Relaxed point defects in CdIn4As4Se (R3m)

Each is one defect in a periodic cell, named by the atoms that it adds and removes. Nearby atoms may have rearranged, and its site needn't be the most stable one. Unless it was free, the lattice is the bulk crystal's, which may come from another functional.

One interstitial H atom (As28Cd7HIn28Se7, charge +1), loosely relaxed in r2SCAN:
71
Lattice="-8.6385 -7.4811 0 2.1596 -11.2217 0 0 -2.4937 17.6947" pbc="T T T"
Cd -6.482 -11.201 0.01
Cd -2.19 -11.213 0.009
Cd -4.319 -7.47 0.001
As -4.025 -14.754 2.507
As -6.498 -18.743 2.59
As -6.483 -11.189 2.618
As -2.143 -11.163 2.615
As -4.38 -7.453 2.608
As -0.093 -7.413 2.591
As -2.11 -3.731 2.603
H -5.145 -15.529 3.127
In -0.027 -12.491 3.493
In -4.301 -12.326 3.546
In -6.489 -8.724 3.536
In -2.231 -8.694 3.496
In -4.202 -5.004 3.521
In 0.036 -4.95 3.539
In -6.965 -16.444 3.663
As -6.522 -16.185 6.22
As -4.346 -12.443 6.18
As -0.03 -12.437 6.152
As -6.51 -8.72 6.174
As -2.193 -8.701 6.155
As -4.347 -4.959 6.161
As -0.047 -4.955 6.177
In -4.325 -17.461 7.017
In -6.52 -13.667 7.035
In -2.171 -13.696 7.031
In -4.333 -9.957 7.045
In -2.194 -6.226 7.043
In -0.035 -2.469 7.041
In -0.055 -9.97 7.073
As -4.338 -17.433 9.673
As -6.496 -13.7 9.685
As -2.176 -13.698 9.684
As -4.336 -9.951 9.694
As -0.027 -9.959 9.712
As -2.18 -6.214 9.691
As -0.017 -2.474 9.691
In -6.484 -18.693 10.546
In -4.326 -14.952 10.545
In -6.486 -11.213 10.545
In -2.169 -3.728 10.549
In -2.18 -11.219 10.559
In -4.332 -7.465 10.551
In -0.012 -7.467 10.551
As -6.491 -18.69 13.207
As -4.333 -14.954 13.207
As -0.009 -14.951 13.207
As -6.49 -11.212 13.204
As -2.177 -11.213 13.214
As -4.333 -7.466 13.21
As -0.014 -7.469 13.211
In -6.485 -16.208 14.047
In -2.161 -16.203 14.046
In -4.327 -12.471 14.049
In -0.005 -12.467 14.038
In -6.485 -8.728 14.037
In -2.166 -8.728 14.045
In -0.001 -4.984 14.047
Se -6.504 -16.191 16.687
Se -2.158 -16.193 16.677
Se -4.335 -12.454 16.682
Se -0.03 -12.465 16.674
Se -6.496 -8.734 16.677
Se -2.171 -8.715 16.681
Se -0.002 -4.973 16.681
Cd -4.341 -17.463 17.602
Cd 2.126 -13.697 17.669
Cd -0.014 -9.985 17.668
Cd -2.155 -6.224 17.688

One interstitial H atom (As28Cd7HIn28Se7, charge -1), loosely relaxed in r2SCAN:
71
Lattice="-8.6385 -7.4811 0 2.1596 -11.2217 0 0 -2.4937 17.6947" pbc="T T T"
As -6.494 -18.695 2.602
As -4.319 -14.958 2.584
As -6.484 -11.21 2.6
As -2.169 -11.214 2.592
As -4.323 -7.479 2.598
As -0.011 -7.488 2.593
As -2.168 -3.737 2.583
In -0.002 -4.997 3.442
In -6.466 -16.205 3.462
In -4.317 -12.48 3.456
In -0.001 -12.476 3.46
In -6.481 -8.728 3.466
In -2.161 -8.734 3.47
In -4.319 -4.992 3.463
As -6.48 -16.192 6.129
As -4.322 -12.466 6.119
As -0.001 -12.457 6.12
As -6.489 -8.72 6.129
As -2.178 -8.718 6.124
As -4.317 -4.986 6.129
As -0.002 -4.988 6.101
In -4.314 -17.455 7.008
In -6.479 -13.704 7.008
In -2.147 -13.717 6.988
In -4.325 -9.985 6.995
In -0.006 -9.963 6.978
In -2.143 -6.236 7.005
In -0.001 -2.511 6.987
As -2.15 -13.716 9.639
As -4.331 -9.985 9.647
As -0.016 -9.952 9.627
As -0.012 -2.528 9.636
As -4.326 -17.459 9.665
As -6.491 -13.68 9.667
As -2.129 -6.25 9.659
In -6.512 -18.737 10.459
In -4.321 -14.951 10.493
In -2.152 -11.227 10.516
In -4.292 -7.498 10.499
In -2.165 -3.768 10.55
In -6.477 -11.203 10.607
In 0.038 -7.495 10.607
As -6.623 -18.783 13.083
As -4.284 -14.856 13.135
As -4.208 -7.508 13.14
As -2.173 -11.21 13.174
As -2.187 -3.841 13.202
As -6.517 -10.995 13.255
As 0.232 -7.542 13.255
In -2.256 -16.28 14.046
In -0.07 -12.58 13.982
In -4.398 -12.366 13.983
In -2.006 -8.701 13.975
In 0.073 -5.011 13.969
In -6.13 -16.433 14.152
In -6.494 -8.345 14.158
H -4.47 -17.554 14.708
Se -4.322 -12.479 16.632
Se -0.016 -12.466 16.631
Se -2.182 -8.734 16.626
Se -0.017 -4.99 16.634
Se -6.525 -16.184 16.747
Se -2.161 -16.206 16.681
Se -6.5 -8.78 16.756
Cd -4.342 -17.47 17.651
Cd -6.496 -13.667 17.687
Cd -2.158 -13.708 17.675
Cd 2.105 -13.75 17.69
Cd -4.306 -10.011 17.686
Cd -0.05 -9.982 17.68
Cd -2.154 -6.252 17.665

Zr in place of one In atom (As28Cd7In27Se7Zr, charge +1), relaxed in r2SCAN:
70
Lattice="-8.6385 -7.4811 0 2.1596 -11.2217 0 0 -2.4937 17.6947" pbc="T T T"
Cd 2.157 -11.212 0.001
As -6.481 -18.703 2.64
As -4.322 -14.96 2.625
As -6.488 -11.215 2.579
As -2.17 -11.223 2.594
As -4.32 -7.463 2.604
As 0.013 -7.502 2.616
As -2.131 -3.721 2.595
Zr -6.467 -16.213 3.459
In -0.026 -12.474 3.504
In -4.331 -12.43 3.49
In -2.19 -8.751 3.496
In -6.445 -8.748 3.494
In -4.27 -4.985 3.494
In 0.014 -4.964 3.502
As -6.477 -16.203 6.113
As -4.319 -12.461 6.144
As -6.481 -8.732 6.145
As -2.167 -8.72 6.148
As -4.316 -4.969 6.146
As 0.004 -12.467 6.152
As -0.008 -4.987 6.151
In -4.29 -17.471 7.013
In -6.472 -13.696 7.022
In -2.154 -13.709 7.021
In -4.314 -9.98 7.022
In -0.014 -9.986 7.017
In -2.162 -6.238 7.022
In 0.007 -2.502 7.022
As -4.323 -17.45 9.666
As -6.482 -13.717 9.672
As -2.16 -13.708 9.674
As -4.321 -9.97 9.674
As 0.004 -9.967 9.668
As -2.166 -6.229 9.676
As -0.004 -2.494 9.675
In -6.472 -18.711 10.533
In -4.311 -14.966 10.535
In -6.473 -11.227 10.533
In -2.152 -11.223 10.534
In -4.316 -7.487 10.539
In 0 -7.484 10.538
In -2.158 -3.744 10.543
As -6.48 -18.701 13.196
As -4.322 -14.961 13.196
As -6.479 -11.219 13.194
As -2.158 -11.217 13.195
As -4.321 -7.482 13.202
As -0.002 -7.475 13.201
As -2.168 -3.739 13.206
In -6.475 -16.217 14.035
In -2.161 -16.219 14.045
In -4.311 -12.474 14.03
In 0.008 -12.475 14.04
In -6.475 -8.736 14.04
In -2.15 -8.736 14.043
In 0.005 -4.988 14.037
Se -6.485 -16.201 16.674
Se -2.169 -16.216 16.682
Se -4.319 -12.463 16.663
Se -0.007 -12.471 16.679
Se -6.48 -8.73 16.68
Se -2.158 -8.725 16.681
Se -0.007 -4.968 16.674
Cd -4.331 -17.459 17.681
Cd -6.481 -13.7 17.665
Cd -2.17 -13.721 17.68
Cd -4.315 -9.981 17.691
Cd -0.003 -9.978 17.675
Cd -2.156 -6.231 17.682

Zr in place of one In atom (As28Cd7In27Se7Zr, atomic moments summing to 0.6 μB), loosely relaxed in r2SCAN:
70
Lattice="-8.6385 -7.4811 0 2.1596 -11.2217 0 0 -2.4937 17.6947" pbc="T T T"
Cd -4.263 -14.992 0.042
Cd -2.169 -11.224 0.007
Cd 2.151 -11.218 0.003
Cd -6.481 -11.141 0.039
Cd -0.073 -7.51 0.039
Cd -2.159 -3.737 0.004
As -6.486 -18.7 2.609
As -4.319 -14.957 2.637
As -6.483 -11.207 2.634
As -2.164 -11.211 2.612
As -4.327 -7.471 2.606
As -0.012 -7.478 2.633
As -2.167 -3.731 2.609
In -6.476 -16.22 3.476
In -4.311 -12.465 3.481
In 0 -12.471 3.479
In -6.475 -8.721 3.484
In -2.167 -8.731 3.484
In -4.307 -4.995 3.488
In -0.004 -4.987 3.476
As -6.483 -16.206 6.138
As -4.321 -12.462 6.143
As -0.007 -12.466 6.14
As -6.484 -8.721 6.142
As -2.169 -8.724 6.142
As -4.318 -4.986 6.15
As -0.007 -4.991 6.135
In -4.315 -17.46 7.005
In -6.475 -13.72 7
In -2.158 -13.722 7.012
In -4.319 -9.977 7.009
In 0.001 -9.978 6.997
In -2.154 -6.244 7.017
In 0.002 -2.505 6.989
As -0.001 -2.509 9.642
As -4.321 -17.453 9.662
As -6.484 -13.713 9.659
As -2.16 -13.719 9.675
As -4.32 -9.97 9.666
As -0.01 -9.974 9.655
As -2.159 -6.239 9.68
In -6.48 -18.728 10.484
In -4.321 -14.968 10.533
In -6.47 -11.229 10.523
In -2.157 -11.231 10.533
In -4.319 -7.488 10.541
In 0.012 -7.495 10.538
In -2.148 -3.751 10.534
As -6.491 -18.706 13.149
As -4.378 -14.97 13.206
As -6.479 -11.213 13.179
As -2.165 -11.204 13.191
As 0.068 -7.53 13.214
As -4.333 -7.446 13.195
As -2.132 -3.731 13.191
In -2.161 -16.156 14.016
In -4.315 -12.458 14.015
In -0.002 -12.463 14.027
In -6.478 -8.725 14.018
In -2.163 -8.692 14.017
In 0.019 -5.012 14.015
Zr -6.457 -16.282 14.197
Se -2.159 -16.202 16.663
Se -4.317 -12.458 16.657
Se -0.01 -12.467 16.663
Se -6.492 -8.725 16.66
Se -2.175 -8.719 16.662
Se -0.009 -4.979 16.657
Se -6.488 -16.197 16.79
Cd -4.328 -9.97 17.693

Zr in place of one In atom (As28Cd7In27Se7Zr, charge -1, atomic moments summing to 1.2 μB), relaxed in r2SCAN:
70
Lattice="-8.6385 -7.4811 0 2.1596 -11.2217 0 0 -2.4937 17.6947" pbc="T T T"
Cd -4.262 -15.005 0.043
Cd -6.482 -11.169 0.023
Cd -0.062 -7.524 0.029
As -6.488 -18.7 2.592
As -4.314 -14.965 2.64
As -6.487 -11.205 2.627
As -2.17 -11.216 2.604
As -4.326 -7.473 2.601
As -0.02 -7.485 2.63
As -2.169 -3.737 2.597
In -6.478 -16.22 3.473
In -4.317 -12.47 3.48
In -0.001 -12.474 3.467
In -6.478 -8.719 3.481
In -2.171 -8.738 3.487
In -4.307 -4.999 3.496
In -0.006 -4.991 3.47
As -6.481 -16.211 6.134
As -4.323 -12.463 6.142
As -0.005 -12.468 6.129
As -6.483 -8.719 6.141
As -2.166 -8.729 6.144
As -0.007 -4.993 6.131
As -4.316 -4.986 6.153
In -4.313 -17.459 7.023
In -6.476 -13.725 7.008
In -2.155 -13.719 7.018
In -4.32 -9.978 7.019
In 0.007 -9.984 7.009
In -2.153 -6.246 7.025
In 0.003 -2.505 6.997
As 0.001 -2.502 9.649
As -4.321 -17.446 9.673
As -6.479 -13.718 9.657
As -2.154 -13.707 9.671
As -4.323 -9.969 9.673
As 0.005 -9.971 9.661
As -2.158 -6.236 9.676
In -6.468 -18.728 10.536
In -6.473 -11.237 10.539
In -2.147 -11.218 10.543
In -2.149 -3.748 10.543
In -4.307 -14.956 10.57
In -4.319 -7.481 10.55
In 0.01 -7.49 10.564
As -6.475 -18.647 13.183
As -4.391 -14.955 13.22
As -6.484 -11.227 13.188
As -2.15 -11.186 13.192
As -4.34 -7.455 13.199
As 0.058 -7.506 13.218
As -2.155 -3.732 13.192
In -2.188 -16.156 13.997
In -4.294 -12.46 13.993
In 0.033 -12.451 13.986
In -6.505 -8.728 13.981
In -2.157 -8.676 13.991
In -0.004 -5.005 13.99
Zr -6.467 -16.236 14.216
Se -0.022 -12.48 16.648
Se -6.484 -8.733 16.647
Se -0.006 -4.98 16.649
Se -2.157 -16.216 16.661
Se -4.321 -12.462 16.656
Se -2.172 -8.731 16.65
Se -6.482 -16.228 16.845
Cd -2.177 -13.727 17.688
Cd 2.151 -13.705 17.673
Cd -4.328 -9.975 17.681
Cd -2.154 -6.244 17.679

Zr in place of one In atom (As28Cd7In27Se7Zr, charge +1), relaxed in HSE06:
70
Lattice="-8.6385 -7.4811 0 2.1596 -11.2217 0 0 -2.4937 17.6947" pbc="T T T"
As -6.483 -18.683 2.645
As -4.337 -14.97 2.635
As -6.487 -11.21 2.591
As -2.175 -11.224 2.604
As -4.32 -7.468 2.612
As 0.027 -7.51 2.625
As -2.134 -3.721 2.61
Zr -6.467 -16.211 3.467
In -0.024 -12.467 3.505
In -4.335 -12.437 3.493
In -2.185 -8.751 3.496
In -6.452 -8.739 3.496
In -4.278 -4.989 3.495
In 0.018 -4.968 3.5
As -6.479 -16.203 6.108
As -4.319 -12.46 6.145
As -6.483 -8.731 6.146
As -2.167 -8.718 6.146
As -4.316 -4.972 6.144
As -0.007 -4.986 6.148
As 0.001 -12.466 6.152
In -4.292 -17.47 7.006
In -6.473 -13.697 7.015
In -2.154 -13.712 7.02
In -4.314 -9.978 7.021
In -0.013 -9.983 7.012
In -2.159 -6.237 7.021
In 0.006 -2.501 7.02
As -4.322 -17.451 9.66
As -6.482 -13.715 9.666
As -2.161 -13.708 9.673
As -4.32 -9.971 9.674
As 0.003 -9.969 9.663
As -2.164 -6.229 9.675
As -0.002 -2.494 9.673
In -6.471 -18.711 10.531
In -4.312 -14.967 10.531
In -6.472 -11.227 10.533
In -2.151 -11.223 10.534
In -4.315 -7.487 10.537
In 0.002 -7.485 10.535
In -2.157 -3.745 10.54
As -6.479 -18.702 13.194
As -4.321 -14.963 13.194
As -6.479 -11.22 13.194
As -2.157 -11.219 13.196
As -4.32 -7.482 13.2
As 0 -7.477 13.198
As -2.165 -3.74 13.202
In -6.473 -16.218 14.035
In -2.158 -16.22 14.044
In -4.311 -12.476 14.03
In 0.009 -12.477 14.039
In -6.474 -8.736 14.04
In -2.149 -8.737 14.041
In 0.007 -4.99 14.037
Se -6.485 -16.2 16.672
Se -2.171 -16.216 16.68
Se -4.32 -12.461 16.662
Se -0.01 -12.469 16.675
Se -6.481 -8.728 16.678
Se -2.157 -8.724 16.678
Se -0.007 -4.968 16.673
Cd -4.332 -17.459 17.684
Cd -6.481 -13.7 17.67
Cd -2.172 -13.721 17.684
Cd 2.155 -13.703 17.693
Cd -4.315 -9.979 17.692
Cd 0 -9.979 17.676
Cd -2.157 -6.23 17.687

Zr in place of one In atom (As28Cd7In27Se7Zr, atomic moments summing to 0.6 μB), relaxed in HSE06:
70
Lattice="-8.6385 -7.4811 0 2.1596 -11.2217 0 0 -2.4937 17.6947" pbc="T T T"
Cd -4.313 -14.958 0.014
Cd -2.164 -11.223 0.007
Cd -4.325 -7.48 0.017
Cd -0.005 -7.483 0.011
Cd -2.151 -3.738 0.01
As -6.486 -18.715 2.587
As -4.312 -14.975 2.627
As -6.47 -11.228 2.606
As -2.168 -11.213 2.617
As -4.345 -7.466 2.626
As 0.006 -7.515 2.63
As -2.123 -3.729 2.62
Zr -6.464 -16.237 3.481
In -4.312 -12.469 3.473
In 0.002 -12.462 3.477
In -6.488 -8.743 3.472
In -2.189 -8.722 3.479
In -4.284 -4.969 3.475
In 0.023 -4.999 3.477
As -6.485 -16.199 6.148
As -4.321 -12.467 6.139
As 0 -12.463 6.139
As -6.483 -8.725 6.137
As -2.166 -8.724 6.143
As -4.316 -4.98 6.14
As 0.002 -4.986 6.14
In -4.307 -17.462 7
In -6.47 -13.719 7.024
In -2.153 -13.718 7.002
In -4.316 -9.983 7.001
In 0 -9.98 7.012
In -2.152 -6.238 7.002
In 0.005 -2.5 6.999
As -4.318 -17.452 9.663
As -6.483 -13.703 9.683
As -2.163 -13.709 9.666
As -4.321 -9.969 9.664
As -0.008 -9.974 9.67
As -2.161 -6.229 9.666
As -0.003 -2.489 9.663
In -6.474 -18.707 10.526
In -4.314 -14.966 10.531
In -6.473 -11.217 10.535
In -2.159 -11.227 10.536
In -4.312 -7.486 10.532
In 0.004 -7.487 10.53
In -2.156 -3.743 10.529
As -6.478 -18.708 13.191
As -4.319 -14.969 13.194
As -6.478 -11.223 13.195
As -2.16 -11.228 13.196
As -4.317 -7.487 13.195
As 0.001 -7.494 13.19
As -2.159 -3.746 13.19
In -6.47 -16.226 14.046
In -2.151 -16.224 14.043
In -4.312 -12.484 14.04
In 0.009 -12.483 14.041
In -6.472 -8.74 14.044
In -2.152 -8.744 14.046
In 0.009 -5.008 14.025
Se 0.001 -5 16.646
Se -6.482 -16.212 16.672
Se -2.156 -16.209 16.669
Se -4.319 -12.462 16.666
Se -0.006 -12.468 16.665
Se -6.483 -8.724 16.667
Se -2.162 -8.727 16.673
Cd -6.477 -13.711 17.691
Cd -0.003 -2.516 17.678

Zn in place of one In atom (As64Cd16In63Se16Zn, charge -1), relaxed in r2SCAN:
160
Lattice="-17.2769 0 0 -8.6385 -14.9623 0 -8.6385 4.9874 17.6947" pbc="T T T"
Cd -21.588 -14.956 0.001
Cd -17.278 -14.951 0.001
Cd -12.968 -14.957 0.002
Cd -23.75 -11.217 0.003
Cd -10.809 -11.216 0.002
Cd -21.589 -7.485 0.001
Cd -12.968 -7.484 0.002
Cd -8.64 -7.48 0.012
Cd -19.438 -3.75 0.001
Cd -15.119 -3.749 0.002
Cd -10.799 -3.739 0.012
Cd -6.48 -3.74 0.012
Cd -17.278 0.001 0.005
As -23.758 -11.22 2.609
As -19.437 -11.221 2.581
As -15.119 -11.221 2.58
As -10.799 -11.219 2.608
As -21.595 -7.482 2.609
As -17.278 -7.483 2.582
As -12.96 -7.482 2.61
As -8.64 -7.48 2.617
As -19.439 -3.742 2.608
As -15.115 -3.742 2.608
As -10.798 -3.741 2.617
As -6.48 -3.741 2.617
As -17.277 0 2.612
As -12.955 -0.002 2.608
As -8.639 0.002 2.609
As -4.322 -0.002 2.608
In -25.916 -12.467 3.474
In -21.59 -12.466 3.463
In -17.277 -12.46 3.463
In -12.964 -12.466 3.462
In -23.753 -8.728 3.48
In -19.429 -8.734 3.465
In -15.124 -8.734 3.464
In -10.8 -8.728 3.481
In -21.595 -4.991 3.481
In -17.276 -4.996 3.463
In -12.957 -4.991 3.481
In -8.638 -4.989 3.489
In -19.438 -1.25 3.473
In -15.114 -1.249 3.473
In -10.795 -1.247 3.481
In -6.481 -1.247 3.481
As -25.916 -12.461 6.14
As -21.594 -12.467 6.129
As -17.277 -12.468 6.131
As -12.96 -12.467 6.128
As -23.757 -8.725 6.143
As -19.437 -8.728 6.132
As -15.117 -8.728 6.131
As -10.798 -8.725 6.143
As -21.599 -4.988 6.143
As -17.277 -4.989 6.129
As -12.955 -4.989 6.144
As -8.638 -4.988 6.147
As -19.443 -1.25 6.139
As -15.11 -1.25 6.139
As -10.795 -1.249 6.144
As -6.481 -1.249 6.144
In -25.915 -9.969 7.023
In -21.595 -9.975 7.007
In -17.276 -9.976 7.002
In -12.957 -9.976 7.006
In -23.757 -6.234 7.026
In -19.435 -6.235 7.006
In -15.116 -6.235 7.006
In -10.794 -6.234 7.025
In -21.601 -2.498 7.023
In -17.275 -2.495 7.001
In -12.95 -2.498 7.023
In -8.637 -2.498 7.027
In -19.437 1.246 7.002
In -15.116 1.247 7.002
In -10.797 1.246 7.006
In -6.478 1.246 7.006
As -25.915 -9.954 9.685
As -21.597 -9.973 9.67
As -17.276 -9.975 9.666
As -12.955 -9.974 9.668
As -23.763 -6.229 9.676
As -19.439 -6.234 9.668
As -15.113 -6.234 9.668
As -10.789 -6.232 9.675
As -21.613 -2.505 9.685
As -17.275 -2.495 9.664
As -12.937 -2.506 9.684
As -8.638 -2.506 9.677
As -19.438 1.247 9.665
As -15.114 1.248 9.665
As -10.796 1.243 9.669
As -6.48 1.242 9.668
In -28.068 -11.221 10.54
In -23.76 -11.22 10.541
In -19.438 -11.225 10.535
In -15.114 -11.226 10.535
In -21.604 -7.477 10.545
In -17.275 -7.479 10.535
In -12.946 -7.478 10.543
In -19.439 -3.738 10.539
In -15.109 -3.738 10.54
In -21.594 -0.008 10.541
In -17.275 -0.001 10.534
In -12.957 -0.009 10.541
In -8.637 -0.015 10.544
In -25.913 -7.466 10.612
In -23.767 -3.75 10.612
In -10.782 -3.753 10.611
As -28.075 -11.201 13.203
As -23.753 -11.197 13.204
As -19.435 -11.219 13.197
As -15.12 -11.222 13.197
As -21.6 -7.476 13.204
As -17.276 -7.483 13.197
As -12.953 -7.481 13.202
As -15.099 -3.752 13.203
As -19.454 -3.749 13.203
As -21.614 -0.009 13.204
As -17.275 0.002 13.2
As -12.938 -0.01 13.204
As -8.64 -0.008 13.203
As -25.918 -7.321 13.251
As -27.943 -3.823 13.25
As -23.886 -3.816 13.251
In -28.019 -8.683 14.025
In -23.809 -8.679 14.025
In -19.445 -8.722 14.039
In -15.107 -8.725 14.039
In -21.66 -4.962 14.027
In -17.276 -4.985 14.039
In -12.891 -4.968 14.025
In -23.767 -1.317 14.027
In -15.108 -1.252 14.036
In -10.785 -1.321 14.025
In -19.442 -1.25 14.037
In -21.593 2.492 14.039
In -17.273 2.503 14.036
In -12.959 2.491 14.038
In -8.639 2.481 14.039
Zn -25.91 -4.99 14.07
Se -25.918 -4.985 16.545
Se -32.396 -8.726 16.672
Se -28.077 -8.721 16.667
Se -23.755 -8.721 16.667
Se -19.438 -8.726 16.673
Se -30.235 -4.989 16.668
Se -21.6 -4.987 16.67
Se -17.279 -4.984 16.672
Se -28.072 -1.246 16.667
Se -23.762 -1.244 16.669
Se -19.439 -1.244 16.671
Se -15.118 -1.245 16.671
Se -25.917 2.497 16.672
Se -21.597 2.496 16.672
Se -17.278 2.498 16.671
Se -12.96 2.496 16.672
Cd -28.022 -6.201 17.658
Cd -23.815 -6.2 17.658
Cd -25.918 -2.557 17.661

Si in place of one As atom (As27Cd7In28Se7Si, charge +1), relaxed in r2SCAN:
70
Lattice="-8.6385 -7.4811 0 2.1596 -11.2217 0 0 -2.4937 17.6947" pbc="T T T"
As -2.157 -11.131 2.537
As -6.485 -18.688 2.578
As -4.254 -14.866 2.577
As -6.497 -11.102 2.592
As -4.306 -7.41 2.599
As -0.047 -7.357 2.626
As -2.195 -3.631 2.591
In -6.468 -16.137 2.972
In -4.32 -12.349 3.394
In -0.014 -4.845 3.444
In -0.041 -12.378 3.491
In -2.163 -8.691 3.481
In -6.441 -8.627 3.512
In -4.284 -4.952 3.503
As -4.204 -12.196 6.044
As -0.011 -12.189 6.15
As -2.137 -8.544 6.136
As -0.139 -4.721 6.09
As -6.533 -8.486 6.168
As -4.321 -4.814 6.161
In -6.476 -13.158 6.754
In -2.123 -13.551 7.048
In -4.311 -9.735 7.004
In -0.058 -2.265 7.03
In -2.18 -6.107 7.073
In -4.254 -17.257 7.216
In -0.081 -9.779 7.248
As -6.496 -15.685 7.265
Si -6.476 -14.301 9.383
As -4.329 -10.128 9.629
As 0.006 -2.608 9.647
As -2.166 -13.846 9.682
As -2.156 -6.361 9.71
As -4.236 -17.627 9.815
As -0.076 -10.157 9.836
In -6.485 -11.601 10.129
In -2.15 -3.857 10.531
In -6.455 -18.831 10.564
In -4.31 -15.111 10.561
In -2.224 -11.405 10.603
In -4.263 -7.681 10.609
In 0.013 -7.63 10.573
As -6.48 -11.394 12.927
As -6.477 -18.806 13.213
As -4.307 -15.053 13.207
As -2.194 -11.322 13.25
As -4.295 -7.603 13.244
As 0.004 -7.583 13.222
As -2.156 -3.829 13.191
In -6.471 -8.917 13.916
In -6.455 -16.313 14.039
In -2.145 -16.316 14.026
In -4.372 -12.564 14.019
In -0.004 -12.567 14.034
In 0.041 -5.074 13.977
In -2.13 -8.84 14.084
Se -6.479 -8.785 16.587
Se 0.009 -5.001 16.619
Se -6.468 -16.227 16.684
Se -2.155 -16.212 16.657
Se -4.351 -12.469 16.651
Se 0.012 -12.464 16.672
Se -2.166 -8.73 16.714
Cd -4.293 -17.505 17.626
Cd -2.166 -13.698 17.625
Cd -8.625 -10.006 17.638
Cd -6.489 -13.718 17.674
Cd -4.342 -9.984 17.68
Cd -0.003 -9.967 17.686
Cd -2.151 -6.211 17.673

Si in place of one As atom (As63Cd16In64Se16Si, charge -1), relaxed in r2SCAN:
160
Lattice="-17.2769 0 0 -8.6385 -14.9623 0 -8.6385 4.9874 17.6947" pbc="T T T"
Cd -19.438 -11.22 0.018
Cd -15.12 -11.223 0.018
Cd -10.798 -11.218 0.011
Cd -6.485 -11.216 0.011
Cd -21.596 -7.482 0.022
Cd -17.277 -7.482 0.018
Cd -12.961 -7.483 0.022
Cd -8.642 -7.463 0.005
Cd -10.782 -3.751 0.004
Cd -6.497 -3.752 0.005
Cd -15.11 -3.74 0.011
Cd -2.167 -3.741 0.011
Cd -17.278 -0.001 0.014
Cd -12.956 -0.005 0.011
Cd -8.641 0.002 0.023
Cd -4.324 -0.009 0.011
As -23.758 -11.221 2.616
As -19.436 -11.221 2.622
As -15.121 -11.222 2.622
As -10.8 -11.222 2.617
As -21.594 -7.484 2.628
As -17.278 -7.484 2.622
As -12.963 -7.484 2.628
As -8.641 -7.482 2.616
As -19.439 -3.742 2.617
As -15.118 -3.741 2.616
As -10.8 -3.741 2.615
As -6.48 -3.741 2.617
As -17.279 0 2.618
As -12.959 0 2.616
As -8.641 0.004 2.629
As -4.322 -0.002 2.616
In -25.917 -12.468 3.483
In -21.597 -12.468 3.481
In -17.279 -12.468 3.493
In -12.96 -12.469 3.481
In -23.759 -8.727 3.484
In -19.437 -8.729 3.492
In -15.12 -8.729 3.493
In -10.798 -8.728 3.485
In -21.599 -4.987 3.485
In -17.278 -4.988 3.48
In -12.957 -4.987 3.484
In -8.64 -4.988 3.482
In -19.439 -1.248 3.483
In -15.118 -1.247 3.483
In -10.8 -1.25 3.484
In -6.481 -1.25 3.484
As -25.916 -12.468 6.142
As -21.595 -12.466 6.139
As -12.96 -12.468 6.139
As -23.757 -8.728 6.146
As -10.797 -8.729 6.147
As -21.597 -4.985 6.146
As -17.278 -4.989 6.139
As -12.958 -4.986 6.146
As -8.64 -4.987 6.144
As -19.437 -1.246 6.142
As -15.118 -1.246 6.141
As -10.8 -1.248 6.146
As -6.479 -1.248 6.146
As -17.278 -12.468 6.152
As -19.436 -8.727 6.152
As -15.118 -8.728 6.153
In -25.915 -9.977 7.017
In -21.597 -9.975 7.013
In -17.277 -9.974 7.018
In -12.956 -9.977 7.014
In -23.756 -6.234 7.01
In -19.436 -6.231 7.013
In -15.119 -6.232 7.014
In -10.799 -6.234 7.011
In -21.595 -2.492 7.016
In -17.278 -2.496 7.013
In -12.961 -2.492 7.017
In -8.64 -2.494 7.01
In -19.44 1.249 7.014
In -15.115 1.249 7.014
In -10.801 1.247 7.012
In -6.477 1.247 7.013
As -25.913 -9.98 9.675
As -21.598 -9.978 9.672
As -17.275 -9.975 9.676
As -12.951 -9.978 9.673
As -23.756 -6.234 9.67
As -19.436 -6.23 9.672
As -15.117 -6.23 9.673
As -10.797 -6.235 9.671
As -21.592 -2.491 9.675
As -17.278 -2.478 9.661
As -12.963 -2.493 9.676
As -8.639 -2.495 9.67
As -19.422 1.239 9.662
As -15.128 1.239 9.662
As -10.8 1.244 9.671
As -6.474 1.245 9.672
In -19.436 -11.224 10.538
In -15.113 -11.223 10.538
In -25.914 -7.487 10.537
In -21.594 -7.483 10.535
In -17.276 -7.48 10.539
In -12.959 -7.483 10.537
In -23.751 -3.738 10.536
In -19.424 -3.734 10.549
In -10.802 -3.74 10.537
In -21.582 0.008 10.549
In -12.968 0.006 10.549
In -8.637 0.001 10.536
In -28.072 -11.237 10.552
In -23.753 -11.237 10.55
In -15.132 -3.734 10.552
In -17.275 0 10.633
As -28.056 -11.219 13.212
As -23.766 -11.219 13.211
As -19.437 -11.225 13.201
As -15.111 -11.224 13.201
As -25.915 -7.483 13.2
As -21.596 -7.483 13.198
As -17.276 -7.478 13.201
As -12.957 -7.481 13.199
As -23.757 -3.741 13.199
As -19.451 -3.732 13.21
As -15.108 -3.729 13.213
As -10.798 -3.743 13.2
As -21.593 -0.015 13.21
Si -17.28 -0.002 13.201
As -12.959 -0.019 13.21
As -8.637 -0.002 13.198
In -28.078 -8.733 14.043
In -23.752 -8.735 14.043
In -19.435 -8.73 14.043
In -15.117 -8.729 14.043
In -25.915 -4.989 14.043
In -21.593 -4.991 14.043
In -17.279 -4.973 14.034
In -12.966 -4.988 14.042
In -23.752 -1.242 14.043
In -19.366 -1.208 14.031
In -15.191 -1.203 14.032
In -10.798 -1.245 14.044
In -17.272 2.408 14.033
In -21.579 2.487 14.034
In -12.967 2.482 14.034
In -8.635 2.493 14.043
Se -32.395 -8.725 16.678
Se -28.075 -8.721 16.679
Se -23.757 -8.723 16.679
Se -19.439 -8.727 16.677
Se -30.233 -4.988 16.679
Se -25.916 -4.986 16.677
Se -21.602 -4.989 16.679
Se -17.28 -4.981 16.674
Se -19.457 -1.257 16.686
Se -15.101 -1.257 16.688
Se -28.072 -1.248 16.68
Se -23.76 -1.247 16.679
Se -25.915 2.494 16.678
Se -21.59 2.493 16.674
Se -17.277 2.518 16.688
Se -12.964 2.49 16.674
